Relaxed structures: amorphous SiO2/HfO2 with an oxide layer of 50% Ca and 50% Li

Each slab has the added oxide between SiO2 below and HfO2 above. Learned potentials melted, quenched and relaxed it. DFT then relaxed only its middle, for up to 12 steps.

A slab (Ca4Hf24Li4O102Si24), relaxed in r2SCAN:
158
Lattice="10.5 0 0 0 10.5 0 0 0 28" pbc="T T F"
O 8.038 7.598 5.328
O 1.297 8.131 5.413
O 9.515 9.741 5.35
O 1.614 5.299 5.53
O 1.598 0.231 5.578
O 8.597 4.931 5.713
O 2.584 2.646 5.827
O 6.602 9.758 5.807
Si 0.568 9.525 5.911
Si 8.099 9.102 5.957
O 4.185 0.449 6.288
O 0.085 3.268 6.325
Si 1.607 3.85 6.335
Si 8.619 6.443 6.292
Si 1.216 6.733 6.254
Si 2.69 1.112 6.41
O 10.165 6.702 6.693
Si 9.147 3.828 6.789
Si 5.559 10.349 6.946
O 7.977 2.748 6.955
O 0.426 9.484 7.537
O 2.138 6.81 7.589
O 8.351 9.051 7.569
O 6.371 1.012 7.693
O 7.773 6.522 7.664
O 2.039 4.202 7.854
O 2.243 1.185 7.98
O 9.152 0.88 8.155
Si 7.746 1.691 8.15
O 5.19 9.317 8.178
O 9.245 4.48 8.297
Si 9.56 9.828 8.325
Si 2.451 5.575 8.602
Si 8.066 5.465 8.845
O 4.051 5.562 8.847
O 6.657 4.666 8.924
Li 4.76 7.493 9.385
Si 2.514 1.078 9.584
Li 0.784 3.539 9.577
O 4.156 0.857 9.705
O 7.615 2.135 9.725
Si 5.027 9.99 9.733
Si 5.313 5.061 9.845
O 9.712 9.295 9.811
O 1.555 5.744 9.927
O 1.945 10.115 10.127
O 8.671 6.061 10.213
O 6.561 10.318 10.21
O 1.806 2.292 10.259
O 5.74 6.36 10.63
O 4.512 8.821 10.646
O 4.553 3.909 10.711
Si 7.306 1.062 10.922
Si 9.46 9.518 11.385
Si 1.673 6.319 11.478
O 8.643 0.395 11.587
O 2.173 7.856 11.589
Si 1.902 9.474 11.6
Si 9.032 6.528 11.731
O 8.675 8.157 11.849
O 0.135 6.284 12.011
O 6.467 1.735 12.117
Si 3.802 4.045 12.18
O 2.675 5.27 12.171
Ca 6.024 7.957 12.186
O 0.361 9.613 12.183
O 2.952 2.705 12.643
O 2.801 10.396 12.625
O 8.21 5.848 12.898
O 4.934 4.301 13.252
Li 6.733 4.746 13.29
O 6.124 9.865 13.344
Si 3.006 1.311 13.449
Si 6.13 0.927 13.522
O 4.562 1.255 14.001
O 4.985 7.173 14.109
O 6.963 1.665 14.687
O 2.16 1.258 14.803
Ca 4.298 9.248 14.836
Li 0.858 10.216 14.943
Ca 9.016 6.351 15.074
Ca 4.782 3.307 15.188
O 6.714 5.239 15.225
Si 6.043 6.744 15.207
O 7.261 7.845 15.171
O 2.156 8.809 15.251
O 10.149 1.408 15.592
Hf 8.349 1.449 16.172
O 2.945 3.336 16.69
O 8.501 9.968 16.692
Hf 1.471 1.682 16.762
O 8.364 3.409 16.791
O 0.336 6.602 16.826
O 5.575 6.856 16.802
O 5.568 9.856 16.758
O 2.971 6.544 16.943
O 0.466 3.446 17.019
Hf 1.742 8.232 17.042
O 8.174 6.631 17.145
O 0.825 10.159 17.066
O 5.619 3.414 17.16
Hf 7.165 8.533 17.217
Hf 7.085 4.857 17.4
Hf 1.863 4.95 17.413
O 3.276 1.153 17.844
O 8.677 1.406 18.271
O 3.345 8.604 18.273
Hf 9.825 10.176 18.443
Hf 4.252 2.949 18.464
Hf 9.648 3.186 18.542
Hf 4.372 6.718 18.512
Hf 4.611 10.208 18.466
Hf 9.626 6.714 18.608
O 3.409 4.86 18.74
O 8.622 8.525 18.709
O 0.607 1.551 18.845
O 8.629 4.898 18.826
O 5.9 5.28 18.941
O 0.58 8.351 18.885
O 5.848 8.42 18.904
O 5.564 1.447 18.989
O 0.623 5.063 18.973
O 2.312 3.223 20.537
O 7.564 3.223 20.541
O 2.314 6.723 20.534
O 7.566 6.722 20.54
O 2.314 10.223 20.535
O 7.565 10.223 20.539
O 5.034 3.221 20.731
O 10.284 3.224 20.732
O 5.038 6.722 20.731
O 10.285 6.724 20.731
O 5.036 10.223 20.732
O 10.286 10.223 20.728
Hf 0.9 1.474 21.019
Hf 6.152 1.473 21.024
Hf 0.9 4.975 21.018
Hf 6.151 4.971 21.022
Hf 0.901 8.473 21.016
Hf 6.152 8.473 21.021
Hf 3.563 3.221 22.122
Hf 8.814 3.222 22.125
Hf 3.565 6.722 22.119
Hf 8.815 6.723 22.124
Hf 3.564 10.221 22.121
Hf 8.817 10.222 22.122
O 2.269 1.475 22.494
O 4.711 1.472 22.549
O 7.521 1.475 22.499
O 9.962 1.471 22.545
O 2.268 4.978 22.492
O 4.709 4.971 22.544
O 7.519 4.974 22.498
O 9.962 4.973 22.546
O 2.27 8.476 22.491
O 4.711 8.471 22.544
O 7.52 8.475 22.497
O 9.963 8.473 22.544

A slab (Ca4Hf24Li4O102Si24), relaxed in r2SCAN:
158
Lattice="10.5 0 0 0 10.5 0 0 0 28" pbc="T T F"
O 3.55 8.438 5.322
O 6.117 7.909 5.384
O 0.806 8.001 5.517
O 8.722 7.001 5.555
O 2.307 5.9 5.763
Si 2.321 7.546 5.944
O 5.354 0.035 5.981
O 6.654 5.325 6.024
Si 4.986 8.916 6.009
Si 7.18 6.887 6.114
O 6.625 2.439 6.386
Si 10.06 7.42 6.421
Si 6.469 0.862 6.906
O 7.717 10.283 6.85
O 0.992 3.598 6.957
Si 6.401 3.985 6.967
Si 1.484 5.181 7.012
O 0.138 6.085 7.181
O 4.889 4.062 7.537
O 9.618 8.591 7.472
O 7.299 7.582 7.6
O 2.421 7.739 7.559
O 4.834 8.659 7.615
Si 8.091 9.01 7.837
O 7.447 4.266 8.166
O 2.571 5.163 8.238
Si 1.266 2.675 8.292
O 0.709 1.144 8.405
Si 3.432 8.661 8.409
O 2.777 10.134 8.402
O 6.251 1.048 8.531
O 2.889 2.609 8.483
Si 3.678 4.028 8.603
O 7.766 9.524 9.333
Si 1.616 0.178 9.388
O 0.47 3.472 9.454
O 8.79 6.13 9.489
Si 7.853 4.802 9.621
Si 6.823 0.249 9.845
O 0.848 6.81 9.87
O 3.283 8.05 9.905
O 0.927 9.328 9.973
O 4.117 4.304 10.122
O 8.65 3.661 10.413
O 6.533 5.307 10.42
Si 1.741 8.024 10.53
Si 9.899 6.53 10.575
O 2.143 0.925 10.745
O 5.573 10.195 10.731
O 7.675 1.167 10.848
Si 10.259 3.538 10.95
Si 5.25 4.792 11.24
Ca 2.309 5.337 11.393
O 10.222 5.198 11.478
O 9.477 7.667 11.624
O 1.29 3.448 11.747
O 9.858 2.209 11.966
O 5.66 3.463 12.038
O 1.945 7.524 12.034
O 4.462 5.849 12.117
Si 8.471 1.409 12.238
Si 2.176 0.38 12.303
Si 5.112 10.236 12.278
O 3.524 9.897 12.37
O 0.922 9.952 12.601
O 8.745 0.028 13.015
O 5.331 1.098 13.062
O 5.772 9.025 13.134
Li 9.636 5.752 13.181
Hf 9.922 8.8 13.24
O 7.596 2.281 13.322
Si 5.98 2.569 13.342
Ca 3.838 7.645 13.304
O 2.373 1.519 13.44
Hf 1.125 3.145 13.673
O 2.152 4.835 13.961
O 9.889 4.171 14.09
O 10.405 7.067 14.301
O 8.061 8.373 14.344
Si 6.465 8.464 14.554
O 5.415 3.128 14.702
O 5.665 7.107 14.811
O 2.232 8.172 15.117
O 10.479 9.747 15.092
Li 3.534 1.428 15.219
Hf 1.517 6.197 15.258
Ca 8.431 0.292 15.36
O 0.447 2.292 15.503
Li 8.923 7.168 15.547
Ca 5.452 5.055 15.693
Si 1.349 9.35 15.813
O 6.189 9.576 15.753
Hf 9.508 3.935 15.992
O 2.371 0.044 16.266
O 8.177 2.393 16.418
O 8.116 5.478 16.407
O 3.216 5.951 16.457
O 0.389 5.352 16.577
O 3.027 2.486 16.829
O 8.326 9.155 17.131
Hf 1.139 1.788 17.311
O 0.967 8.904 17.362
Hf 6.288 9.37 17.797
O 10.281 3.196 17.897
O 4.651 8.028 17.922
O 10.022 0.651 18.047
O 5.012 4.506 18.024
O 4.716 0.137 18.063
Hf 3.081 9.47 18.199
Hf 8.548 2.15 18.347
Hf 8.187 5.968 18.346
Hf 3.779 6.181 18.292
Hf 3.945 2.895 18.447
Li 0.809 5.996 18.392
Hf 9.716 9.123 18.433
O 9.792 7.098 18.466
O 7.33 0.524 18.808
O 7.075 7.543 18.811
O 2.155 0.672 18.868
O 7.693 4.026 18.855
O 2.479 4.156 18.865
O 2.298 7.465 18.88
O 3.457 2.327 20.468
O 8.706 2.324 20.466
O 3.457 5.816 20.466
O 8.706 5.821 20.466
O 3.46 9.316 20.462
O 8.712 9.319 20.466
O 0.927 2.319 20.657
O 6.177 2.321 20.66
O 0.928 5.818 20.657
O 6.178 5.819 20.663
O 0.932 9.319 20.664
O 6.183 9.318 20.655
Hf 2.043 0.571 20.947
Hf 7.295 0.571 20.942
Hf 2.047 4.07 20.949
Hf 7.296 4.07 20.949
Hf 2.047 7.568 20.944
Hf 7.298 7.569 20.948
Hf 4.712 9.317 22.046
Hf 4.709 2.319 22.053
Hf 9.958 2.32 22.051
Hf 4.709 5.817 22.054
Hf 9.96 5.819 22.052
Hf 9.959 9.318 22.053
O 3.412 0.572 22.418
O 8.66 0.573 22.419
O 3.413 4.076 22.427
O 8.664 4.076 22.424
O 3.416 7.57 22.417
O 8.666 7.571 22.423
O 0.603 0.571 22.476
O 5.853 0.566 22.468
O 0.607 4.067 22.474
O 5.857 4.066 22.478
O 0.608 7.567 22.474
O 5.859 7.571 22.475

A slab (Ca4Hf24Li4O102Si24), relaxed in r2SCAN:
158
Lattice="10.5 0 0 0 10.5 0 0 0 28" pbc="T T F"
O 10.174 3.996 5.358
O 0.719 6.55 5.426
O 10.313 9.225 5.519
O 9.475 1.37 5.749
O 7.575 3.194 5.66
O 2.319 4.42 5.736
O 6.128 1.006 5.836
O 4.923 3.544 6.011
Si 0.816 5 5.99
Si 9.132 2.937 6.066
Si 0.765 8.012 6.129
O 2.261 8.677 6.19
Si 6.217 2.586 6.337
O 4.152 6.164 6.279
Si 10.264 0.127 6.403
O 5.412 8.695 6.412
Si 3.755 4.588 6.509
O 3.888 0.28 6.589
O 1.303 0.606 6.619
Si 5.433 10.312 6.73
Si 2.505 10.096 6.992
Si 4.936 7.294 7.155
O 0.504 5.069 7.588
O 6.242 6.45 7.602
O 9.269 3.171 7.67
O 0.287 7.834 7.674
O 9.679 10.195 7.866
O 6.409 2.52 7.962
O 8.171 8.088 8.023
O 3.454 4.271 8.073
O 6.099 10.469 8.213
Si 9.619 8.668 8.423
Si 9.75 4.507 8.456
O 4.032 7.667 8.459
O 8.523 5.543 8.582
Si 7.463 6.754 8.595
O 2.544 9.824 8.584
Si 6.594 1.3 9.023
Li 1.651 5.959 9.343
O 8.112 1.046 9.461
O 2.475 2.267 9.495
Si 3.064 8.51 9.47
Si 3.272 3.591 9.586
Li 1.731 0.736 9.759
O 10.423 4.081 9.833
O 1.878 7.6 10.024
O 9.608 9.219 10.005
O 7.016 7.03 10.105
O 5.713 1.171 10.369
Si 9.103 0.265 10.497
O 10.407 1.339 10.525
O 4.647 3.453 10.5
O 2.51 4.743 10.559
O 3.792 9.128 10.722
Si 10.249 2.922 10.973
Li 5.296 9.783 11.304
O 8.732 3.18 11.441
Si 5.142 2.248 11.452
Si 7.166 6.671 11.694
O 6.858 5.079 11.82
O 8.492 0.15 11.95
O 0.874 3.293 12.078
Si 1.992 4.514 12.112
Ca 2.547 8.017 12.242
O 8.596 6.938 12.346
O 4.174 1.407 12.403
O 6.394 2.626 12.415
Si 7.563 3.765 12.439
O 6.008 7.596 12.379
O 1.306 5.849 12.741
Ca 9.137 8.929 13.236
O 3.134 4.272 13.252
O 4.576 9.486 13.267
O 0.918 9.168 13.356
Si 4.111 0.52 13.809
Ca 9.65 5.562 13.84
Si 5.825 8.494 13.763
Li 0.985 0.586 13.858
O 8.19 3.827 13.885
Ca 7.66 1.133 14.026
O 7.126 9.347 14.076
O 2.688 0.598 14.424
O 2.356 7.431 14.647
O 9.782 0.62 14.805
Hf 2.411 5.408 14.762
Si 1.067 8.422 14.773
O 5.348 0.855 14.853
O 5.308 7.51 14.921
O 10.212 7.487 14.987
O 0.727 4.55 15.234
O 0.951 9.248 16.18
O 3.425 5.771 16.489
Hf 10.12 0.451 16.694
O 8.812 5.79 16.741
O 3.558 9.381 16.699
Hf 4.873 0.491 16.822
O 3.887 2.185 16.8
Hf 4.662 7.595 16.802
O 8.824 9.377 16.797
O 9.322 2.419 16.864
Hf 10.24 4.292 17.023
Hf 9.979 7.627 17.144
O 5.935 9.12 17.363
O 0.769 6.091 17.499
O 6.647 0.941 17.744
O 1.327 0.803 17.829
O 5.914 6.573 17.873
O 1.381 3.763 17.989
O 6.674 3.876 17.998
Hf 2.728 2.314 18.316
Hf 2.548 5.614 18.335
Hf 7.498 5.636 18.327
Hf 2.263 9.457 18.268
Hf 7.588 9.512 18.346
Hf 7.878 2.416 18.354
O 0.625 8.449 18.517
O 3.394 7.536 18.644
O 8.551 7.61 18.717
O 3.763 0.501 18.834
O 8.97 0.554 18.804
O 3.716 4.082 18.908
O 9.121 4.139 18.857
O 2.497 2.345 20.47
O 7.747 2.347 20.474
O 2.488 5.831 20.472
O 7.738 5.831 20.474
O 2.495 9.335 20.471
O 7.747 9.335 20.472
O 5.022 2.34 20.667
O 10.271 2.337 20.664
O 5.014 5.84 20.673
O 10.265 5.834 20.669
O 5.017 9.336 20.668
O 10.271 9.332 20.661
Hf 3.907 0.59 20.956
Hf 9.158 0.584 20.954
Hf 3.901 4.088 20.959
Hf 9.148 4.084 20.96
Hf 3.901 7.587 20.96
Hf 9.153 7.583 20.957
Hf 1.238 2.336 22.052
Hf 6.489 2.34 22.057
Hf 1.234 5.832 22.056
Hf 6.485 5.837 22.06
Hf 1.237 9.332 22.052
Hf 6.487 9.337 22.054
O 2.529 0.588 22.42
O 7.781 0.589 22.421
O 2.525 4.086 22.43
O 7.775 4.088 22.435
O 2.526 7.585 22.427
O 7.777 7.585 22.425
O 0.09 0.582 22.479
O 5.341 0.588 22.482
O 0.083 4.083 22.486
O 5.334 4.088 22.488
O 0.086 7.585 22.484
O 5.336 7.591 22.489

A slab (Ca4Hf24Li4O102Si24), relaxed in r2SCAN:
158
Lattice="10.5 0 0 0 10.5 0 0 0 28" pbc="T T F"
O 3.506 0.895 5.136
O 6.03 0.002 5.263
O 0.724 1.404 5.286
O 8.492 1.073 5.364
O 3.828 8.836 5.575
Si 4.524 10.298 5.799
Si 2.151 1.126 6.019
Si 9.848 1.529 6.143
O 1.508 7.546 6.136
Si 7.138 0.727 6.209
O 4.62 3.964 6.248
O 7.426 4.479 6.192
O 1.972 4.996 6.345
O 9.909 5.659 6.426
O 9.697 3.078 6.55
Si 2.565 8.672 6.619
O 1.912 10.171 6.741
O 6.497 2.115 6.779
Si 0.924 6.165 6.81
O 2.488 2.455 6.915
Si 6.124 3.7 6.851
Si 3.104 3.962 6.915
Si 8.919 4.444 6.898
O 4.598 0.019 7.437
O 7.571 10.186 7.392
O 9.974 0.565 7.456
O 3.237 8.404 8.093
Si 8.942 10.105 8.274
O 6.092 4.233 8.394
O 3.309 4.565 8.38
O 0.801 6.593 8.379
O 8.658 4.427 8.517
O 9.435 8.549 8.509
Si 4.135 9.627 8.722
O 5.606 9.083 9.256
Si 7.302 4.62 9.375
Si 0.029 7.631 9.383
O 8.188 0.002 9.718
O 4.341 2.512 9.772
Si 3.383 3.879 9.882
O 7.079 6.146 9.932
O 3.512 10.466 9.95
Si 6.698 9.883 10.154
O 0.909 8.601 10.257
O 9.745 6.619 10.437
O 1.99 3.507 10.529
O 7.458 3.553 10.56
Si 4.335 1.216 10.74
O 4.211 4.963 10.801
O 5.883 0.576 10.893
O 7.266 8.686 11.143
Si 6.954 7.072 11.248
O 9.374 1.887 11.773
Si 8.409 3.157 11.809
Si 9.528 6.044 11.915
O 5.524 6.923 11.939
Ca 2.22 8.477 11.947
Ca 1.216 2.204 12.018
O 9.45 4.435 12.024
O 3.627 1.483 12.123
Si 4.407 5.726 12.207
Ca 9.151 10.256 12.309
O 8.031 6.584 12.384
O 3.167 6.53 12.781
O 0.903 10.328 12.91
O 7.265 2.962 12.953
O 0.1 6.696 12.966
O 5.126 4.65 13.25
Li 3.887 2.372 13.712
O 3.238 9.543 13.845
Si 6.275 3.735 13.985
Si 1.976 0.038 14.125
Li 6.934 6.558 14.209
O 7.776 10.107 14.16
O 2.224 1.688 14.38
Li 3.46 7.458 14.399
Si 0.071 6.367 14.595
Ca 5.428 9.78 14.671
O 7.327 4.694 14.79
O 10.297 4.792 14.765
O 5.453 2.627 14.862
O 8.847 1.829 15.107
O 5.381 7.509 15.061
O 9.288 7.21 15.206
O 1.433 6.946 15.29
Si 8.21 0.384 15.511
Li 10.491 8.963 15.566
O 1.321 10.292 15.602
Hf 8.928 3.681 15.712
O 6.806 0.586 16.415
Hf 1.948 1.637 16.474
O 9.247 10.049 16.472
O 3.851 0.669 16.6
O 0.258 2.917 16.78
O 3.45 3.137 16.849
O 3.565 8.576 16.849
Hf 5.355 2.1 16.948
O 7.179 3.19 16.92
O 7.056 8.583 16.88
Hf 5.324 7.417 17.015
Hf 8.634 7.328 17.142
Hf 1.991 7.292 17.281
O 0.097 8.061 17.342
O 9.132 5.218 17.361
O 3.868 6.057 17.447
O 6.843 6.206 17.732
O 1.636 0.451 18.137
O 1.526 5.546 18.175
Hf 0.129 4.091 18.415
Hf 3.366 4.386 18.399
Hf 7.239 4.402 18.444
Hf 10.326 9.903 18.386
Hf 3.598 9.956 18.363
Hf 7.087 10.025 18.421
O 5.392 0.722 18.58
O 5.309 3.54 18.718
O 8.765 0.516 18.806
O 5.276 8.61 18.839
O 8.703 8.423 18.912
O 2.033 8.497 18.937
O 1.841 3.128 18.971
O 8.849 3.331 19.02
O 0.072 4.439 20.555
O 3.557 4.44 20.556
O 7.062 4.439 20.551
O 0.071 9.691 20.559
O 3.566 9.689 20.563
O 7.069 9.69 20.565
O 7.066 7.163 20.748
O 0.071 1.913 20.758
O 3.569 1.913 20.756
O 7.073 1.914 20.753
O 0.065 7.165 20.751
O 3.564 7.164 20.757
Hf 1.819 3.031 21.044
Hf 5.319 3.029 21.037
Hf 8.822 3.028 21.04
Hf 1.815 8.281 21.044
Hf 5.316 8.281 21.047
Hf 8.817 8.281 21.043
Hf 0.071 0.442 22.147
Hf 3.57 0.444 22.147
Hf 7.072 0.446 22.147
Hf 0.065 5.695 22.141
Hf 3.562 5.691 22.141
Hf 7.064 5.694 22.136
O 1.816 4.401 22.517
O 5.312 4.4 22.506
O 8.816 4.403 22.507
O 1.818 9.65 22.519
O 5.319 9.651 22.52
O 8.824 9.651 22.517
O 1.822 1.593 22.574
O 5.323 1.593 22.567
O 8.82 1.594 22.574
O 1.811 6.844 22.57
O 5.317 6.841 22.569
O 8.812 6.843 22.568

A slab (Ca4Hf24Li4O102Si24), relaxed in r2SCAN:
158
Lattice="10.5 0 0 0 10.5 0 0 0 28" pbc="T T F"
O 4.682 3.587 5.268
O 5.248 6.187 5.345
O 3.889 1.062 5.352
O 7.399 4.626 5.38
O 4.439 8.883 5.442
O 2.062 2.992 5.705
O 0.279 1.008 5.785
Si 5.783 4.693 5.763
Si 3.622 2.554 5.991
O 9.86 3.636 5.956
O 8.658 9.953 6.041
O 9.553 6.292 6.114
Si 5.192 7.603 6.14
Si 4.602 10.347 6.149
O 6.201 0.14 6.317
Si 0.587 2.57 6.277
Si 8.778 4.847 6.28
O 6.732 8.081 6.417
O 0.325 8.695 6.551
Si 10.162 10.208 6.582
Si 7.301 9.563 6.819
Si 10.303 7.266 7.205
O 5.727 4.439 7.356
O 4.367 7.405 7.51
O 3.867 2.398 7.611
O 4.069 10.345 7.694
O 8.222 4.952 7.827
O 1.017 6.368 7.821
O 0.714 2.523 7.892
O 10.142 0.188 8.136
O 9.318 7.638 8.45
O 7.586 9.566 8.422
Si 6.739 4.906 8.513
Si 4.22 1.172 8.636
Si 10.347 1.604 8.903
O 8.591 1.8 8.902
O 5.877 1.161 8.954
Si 4.479 6.776 8.984
O 5.968 6.172 9.148
Si 7.413 0.619 9.172
Si 1.415 5.948 9.339
O 3.117 5.933 9.413
O 6.821 3.824 9.716
O 0.816 4.596 9.804
O 3.371 1.278 9.969
Si 9.509 7.326 10.037
O 4.439 7.923 10.117
O 0.662 7.169 10.236
Ca 9.292 3.942 10.411
O 0.257 1.826 10.46
O 8.609 6.108 10.526
O 7.627 0.266 10.743
O 9.251 8.65 11.006
Si 3.748 2.087 11.328
Si 6.416 3.516 11.309
O 5.32 2.295 11.405
O 6.7 8.352 11.401
O 2.78 3.352 11.533
Si 5.056 8.313 11.561
Si 7.93 9.419 11.607
O 4.424 9.764 11.833
O 5.707 4.809 11.903
Ca 3.591 5.509 11.865
O 7.784 3.095 12
Li 0.367 8.017 12.232
Hf 1.169 2.401 12.511
O 0.039 4.083 12.469
Ca 7.242 6.289 12.534
O 3.106 1.228 12.581
Li 7.885 1.328 12.623
O 1.7 6.35 12.704
O 4.777 7.274 12.728
Si 0.368 5.549 13.071
O 9.563 6.519 13.054
O 8.016 9.902 13.106
Si 3.844 10.372 13.228
O 0.562 0.763 13.54
O 2.55 9.525 13.769
O 0.292 8.582 14.218
O 4.975 0.121 14.254
O 1.762 3.247 14.283
Li 2.234 7.638 14.258
Si 1.083 9.99 14.417
O 0.494 5.503 14.76
O 7.522 7.008 14.774
Ca 6.673 9.383 14.88
Hf 9.501 7.154 15.078
Si 1.237 4.201 15.464
O 8.938 0.801 15.925
O 1.272 10.331 16.008
O 0.053 3.481 16.321
O 2.44 7.847 16.3
O 2.426 4.817 16.42
O 8.785 8.534 16.356
O 5.484 7.972 16.549
O 5.538 5.448 16.647
O 9.029 5.822 16.614
O 5.968 0.14 16.749
Hf 0.154 1.379 16.929
Hf 7.158 6.675 16.87
Hf 3.859 6.68 17.009
O 6.964 3.155 17.071
Hf 7.549 1.303 17.163
Li 3.757 1.293 17.326
O 1.912 2.073 17.516
Hf 9.267 4.268 18.02
Hf 2.059 9.049 17.993
O 9.228 2.267 18.104
O 4.205 2.835 18.174
Hf 5.65 4.112 18.174
Hf 5.559 9.289 18.177
Hf 2.387 3.802 18.261
O 0.443 7.936 18.313
Hf 9.227 8.897 18.291
O 7.334 7.937 18.425
O 3.791 7.947 18.493
O 0.274 10.48 18.49
O 7.458 5.241 18.624
O 3.858 5.328 18.638
O 3.825 10.407 18.568
O 0.52 4.873 18.669
O 7.563 10.489 18.707
O 2.173 4.047 20.314
O 5.672 4.047 20.314
O 9.167 4.049 20.317
O 2.183 9.297 20.31
O 5.684 9.297 20.315
O 9.178 9.299 20.311
O 2.175 1.327 20.504
O 5.677 1.325 20.511
O 9.176 1.329 20.508
O 2.177 6.576 20.508
O 5.679 6.576 20.51
O 9.178 6.577 20.509
Hf 0.425 0.214 20.79
Hf 3.926 0.212 20.794
Hf 7.427 0.212 20.797
Hf 0.426 5.463 20.797
Hf 3.927 5.463 20.795
Hf 7.426 5.462 20.798
Hf 2.173 2.798 21.897
Hf 5.673 2.8 21.899
Hf 9.173 2.799 21.901
Hf 5.681 8.05 21.901
Hf 9.18 8.05 21.898
Hf 2.18 8.05 21.896
O 0.425 1.651 22.321
O 3.921 1.655 22.32
O 7.425 1.652 22.325
O 0.418 4.094 22.271
O 3.922 4.097 22.271
O 7.416 4.094 22.274
O 0.43 6.904 22.324
O 3.928 6.906 22.32
O 7.43 6.902 22.325
O 0.429 9.346 22.263
O 3.931 9.348 22.271
O 7.432 9.346 22.273

A slab (Ca4Hf24Li4O102Si24), relaxed in r2SCAN:
158
Lattice="10.5 0 0 0 10.5 0 0 0 28" pbc="T T F"
O 6.951 3.549 5.24
O 6.337 0.711 5.31
O 4.456 2.57 5.611
O 8.089 6.135 5.566
O 9.718 8.455 5.623
Si 6.037 2.273 5.752
O 7.079 8.586 5.792
O 1.895 8.942 5.774
O 0.237 0.528 5.917
O 2.039 2.406 6.247
Si 7.242 4.876 6.212
Si 8.378 7.651 6.158
Si 0.393 9.435 6.216
Si 6.135 9.835 6.231
O 3.613 6.975 6.302
O 4.548 9.423 6.282
O 5.799 5.492 6.606
Si 3.227 8.515 6.629
O 9.952 2.892 6.738
Si 0.662 1.818 6.823
Si 3.451 2.865 6.866
O 3.433 4.455 7.148
Si 4.321 5.8 7.172
O 6.229 2.314 7.349
O 8.01 4.345 7.557
O 8.595 7.397 7.745
O 6.647 10.227 7.729
O 0.296 9.447 7.829
Si 8.977 3.139 8.021
O 2.76 8.645 8.203
Si 6.831 1.205 8.35
O 3.767 2.085 8.284
O 0.946 1.65 8.434
O 8.358 1.677 8.452
O 4.397 6.359 8.669
Si 1.286 8.733 8.891
O 0.512 7.299 9.067
Si 9.366 7.362 9.195
O 9.876 3.584 9.274
Li 9.711 0.151 9.409
O 6.004 1.319 9.698
Si 4.374 1.691 9.758
Si 0.571 2.598 9.786
O 9.02 8.821 9.94
O 3.705 0.274 10.179
O 8.978 6.204 10.268
Si 4.073 6.568 10.251
O 1.507 9.429 10.319
O 2.634 5.865 10.542
O 1.605 3.459 10.606
O 3.865 8.162 10.633
O 10.42 1.453 10.735
O 4.176 2.865 10.736
Si 3.062 9.517 10.91
O 5.28 6.002 11.086
Si 1.972 4.78 11.557
Si 8.747 8.857 11.595
Si 9.556 6.121 11.838
O 7.186 8.665 11.899
Ca 5.239 4.052 12.046
O 0.463 5.355 11.967
O 9.162 10.33 12.09
O 9.705 7.71 12.223
Si 10.059 1.17 12.325
Li 5.861 6.976 12.51
O 2.969 9.765 12.515
O 2.919 4.501 12.811
O 8.448 5.483 12.828
O 0.917 0.809 13.129
O 6.029 1.234 13.109
O 9.345 2.311 13.132
Hf 6.423 9.708 13.481
Si 2.355 0.313 13.601
O 5.965 5.389 13.723
O 3.354 1.577 13.799
O 5.19 8.211 13.775
Li 7.652 2.222 13.87
Si 7.498 5.395 14.194
Si 4.915 1.457 14.319
O 7.993 9.544 14.545
Ca 3.991 4.84 14.836
O 7.861 3.995 14.939
O 5.292 2.845 15.03
O 2.237 9.982 15.002
O 5.019 10.477 14.996
O 7.767 6.601 15.23
O 3.023 6.818 15.211
Ca 9.933 3.152 15.291
Hf 3.895 8.53 15.258
O 8.001 1.596 15.682
Hf 8.76 10.296 16.179
O 10.469 1.15 16.576
Hf 6.828 3.036 16.606
O 0.162 4.957 16.657
O 5.245 8.113 16.714
O 10.37 8.884 16.799
O 5.934 5.038 16.875
Ca 1.568 6.747 16.922
Hf 6.906 6.915 16.976
Hf 1.502 10.288 17.075
O 5.861 1.444 17.219
O 2.809 8.78 17.242
O 7.786 8.754 17.237
O 3.624 3.526 17.667
O 2.72 1.027 17.82
O 8.583 3.283 17.804
Li 6.604 10.337 17.897
O 8.427 0.281 18.224
O 8.433 6.514 18.238
Hf 9.806 4.942 18.375
O 3.274 6.494 18.427
Hf 4.419 1.733 18.497
Hf 9.808 1.653 18.532
Hf 4.592 4.973 18.494
Hf 9.431 8.372 18.52
Hf 4.298 8.278 18.55
O 0.313 6.851 18.918
O 0.455 10.293 18.945
O 0.399 3.31 19.043
O 5.789 6.867 18.953
O 5.188 10.174 19.009
O 5.764 3.322 19.07
O 4.451 1.536 20.64
O 9.702 1.535 20.633
O 4.452 5.035 20.64
O 9.702 5.036 20.634
O 4.453 8.534 20.639
O 9.703 8.535 20.635
O 1.73 1.53 20.835
O 6.978 1.53 20.835
O 1.73 5.031 20.833
O 6.978 5.031 20.834
O 1.731 8.531 20.831
O 6.98 8.53 20.835
Hf 0.617 3.28 21.118
Hf 5.866 3.281 21.124
Hf 0.617 6.78 21.117
Hf 5.866 6.78 21.124
Hf 0.618 10.28 21.119
Hf 5.867 10.279 21.124
Hf 3.203 1.529 22.224
Hf 8.455 1.53 22.219
Hf 3.202 5.03 22.224
Hf 8.454 5.03 22.22
Hf 3.202 8.529 22.223
Hf 8.455 8.528 22.221
O 2.057 3.281 22.646
O 4.498 3.282 22.598
O 7.309 3.281 22.646
O 9.749 3.282 22.59
O 2.057 6.78 22.645
O 4.498 6.783 22.597
O 7.309 6.779 22.648
O 9.75 6.783 22.592
O 2.058 10.28 22.646
O 4.498 10.282 22.596
O 7.309 10.28 22.647
O 9.749 10.284 22.591
